Relaxed structures: Ge/Zn0.5Mg0.5S0.5Se0.5 on GaAs(110)

Each layer is strained to the substrate's lattice, and an alloy is one quasirandom cell.

Bulk Zn0.5Mg0.5S0.5Se0.5, strained in its (110) plane (8 Mg, 8 S, 8 Se and 8 Zn atoms), relaxed in r2SCAN+rVV10:
32
Lattice="7.9917 0 0 0 11.302 0 0 0 7.9831" pbc="T T T"
Zn 7.911 0.101 1.04
Se 6.009 4.195 1.011
Zn 4.028 5.64 1.015
Se 1.932 10 1.012
Mg 4.103 0.048 1.089
Se 1.982 4.286 1.079
Zn 7.955 5.675 1.087
S 6.087 9.924 1.1
S 7.977 1.455 2.949
S 4.013 1.524 3.018
Zn 1.977 2.743 2.971
Zn 6.021 2.783 3.03
S 7.89 7.019 3.014
Se 4.065 7.102 2.965
Mg 1.886 8.448 3.024
Zn 6.072 8.508 2.991
Se 1.92 4.207 4.915
Zn 7.905 5.603 4.898
S 6.008 9.871 4.909
Mg 3.997 11.274 4.902
Mg 7.962 0.032 4.96
S 6.098 4.114 4.966
Mg 4.108 5.516 4.961
S 1.963 9.927 4.958
Zn 6.079 2.83 6.938
Mg 1.989 8.508 6.934
S 7.9 1.366 7.035
Se 4.059 1.453 6.963
Mg 1.885 2.794 7.014
Se 4.041 7.032 7.004
Se 7.974 6.955 6.963
Mg 6.041 8.598 7.012

A superlattice of the two layers (64 Ge, 16 Mg, 16 S, 16 Se and 16 Zn atoms), relaxed in r2SCAN:
128
Lattice="7.9917 0 0 0 11.302 0 0 0 31.9537" pbc="T T T"
Ge 6.011 4.295 0.949
Ge 1.987 10.003 0.925
Ge 5.996 9.978 0.946
Ge 1.998 4.304 0.967
Ge 7.975 0.089 1.134
Ge 0.009 5.695 1.144
Ge 4.002 0.063 1.165
Ge 4.002 5.677 1.16
Ge 3.99 1.642 3.032
Ge 0.006 1.65 3.022
Ge 5.993 3.038 3.04
Ge 4.001 7.293 3.007
Ge 7.989 7.3 3.003
Ge 1.997 8.71 3.001
Ge 5.996 8.708 3.027
Ge 1.999 3.062 3.058
Ge 0.004 0.192 4.999
Ge 3.994 0.198 5.011
Ge 5.991 4.452 5.028
Ge 0.001 5.859 5
Ge 3.994 5.865 5.007
Ge 2.001 10.079 5.026
Ge 5.993 10.089 5.041
Ge 1.999 4.449 5.055
Ge 0 1.614 6.998
Ge 3.996 1.618 7.004
Ge 1.997 3.029 7.042
Ge 5.995 3.031 7.02
Ge 3.998 7.271 7.011
Ge 7.99 7.268 7.007
Ge 1.997 8.679 7.029
Ge 5.995 8.684 7.043
Ge 3.997 0.206 8.999
Ge 7.99 0.207 9.002
Ge 1.996 4.439 9.038
Ge 5.995 4.435 9.025
Ge 3.997 5.848 9.001
Ge 7.99 5.852 9.006
Ge 1.997 10.098 9.021
Ge 5.994 10.094 9.045
Ge 0.002 1.61 11.004
Ge 3.995 1.606 10.997
Ge 2 3.025 11.037
Ge 5.993 3.021 11.027
Ge 0.001 7.268 11.003
Ge 3.992 7.261 10.994
Ge 1.999 8.678 11.015
Ge 5.99 8.672 11.047
Ge 0 0.203 13.002
Ge 3.995 0.224 13.007
Ge 1.995 4.455 13.03
Ge 5.996 4.469 13.009
Ge 0.001 5.87 13.006
Ge 3.996 5.875 13.002
Ge 2.003 10.1 13.011
Ge 5.989 10.104 13.047
Ge 1.994 2.875 14.903
Ge 5.984 2.896 14.879
Ge 1.994 8.531 14.897
Ge 6.012 8.554 14.969
Ge 4.003 1.497 15.082
Ge 7.97 1.491 15.069
Ge 0.005 7.129 15.098
Ge 4.003 7.147 15.087
Zn 4.01 5.615 16.926
Zn 7.905 0.01 16.958
Se 1.987 4.149 17.033
Zn 7.971 5.661 17.005
Se 1.925 9.819 17.017
Se 6.001 4.132 17.052
S 6.096 9.731 17.061
Mg 4.104 11.187 17.082
Zn 1.971 2.537 18.91
S 4.016 1.337 19.026
S 7.971 1.265 18.967
Zn 6.023 2.597 19.016
Se 4.066 6.92 19.004
Mg 1.896 8.231 19.033
Zn 6.08 8.296 18.967
S 7.902 6.832 19.06
Se 1.924 4.011 20.857
Zn 7.905 5.401 20.908
S 6.018 9.691 20.865
S 1.971 9.758 20.919
Mg 4.015 11.083 20.889
S 6.084 3.934 20.951
Mg 4.094 5.332 20.969
Mg 7.965 11.151 20.954
Se 4.068 1.251 22.95
Zn 6.079 2.641 22.91
Se 7.971 6.776 22.944
Mg 1.976 8.331 22.884
Mg 6.022 8.39 22.945
S 7.907 1.185 23.007
Mg 1.903 2.585 22.953
Se 4.018 6.849 22.995
Se 1.931 9.803 24.946
Se 6.01 4.011 24.956
Se 1.984 4.083 24.995
Zn 4.022 5.444 24.979
Zn 7.964 5.484 25.028
S 6.076 9.729 24.996
Zn 7.907 11.198 24.971
Mg 4.092 11.154 25.055
S 7.972 1.255 26.883
Zn 1.973 2.536 26.879
Se 4.069 6.907 26.932
Zn 6.079 8.314 26.871
S 4.014 1.326 26.982
Zn 6.022 2.589 26.958
S 7.904 6.83 26.955
Mg 1.9 8.255 26.951
Se 1.921 3.991 28.818
Zn 7.901 5.366 28.805
S 6.018 9.703 28.755
S 1.969 9.773 28.845
S 6.085 3.909 28.887
Mg 4.096 5.293 28.897
Mg 4.016 11.084 28.864
Mg 7.962 11.162 28.905
Se 7.979 6.815 30.833
Mg 1.978 8.411 30.846
Mg 6.007 8.426 30.824
Se 4 6.865 30.919
S 7.894 1.244 30.977
Se 4.082 1.297 30.95
Mg 1.902 2.642 30.961
Zn 6.083 2.81 31.007
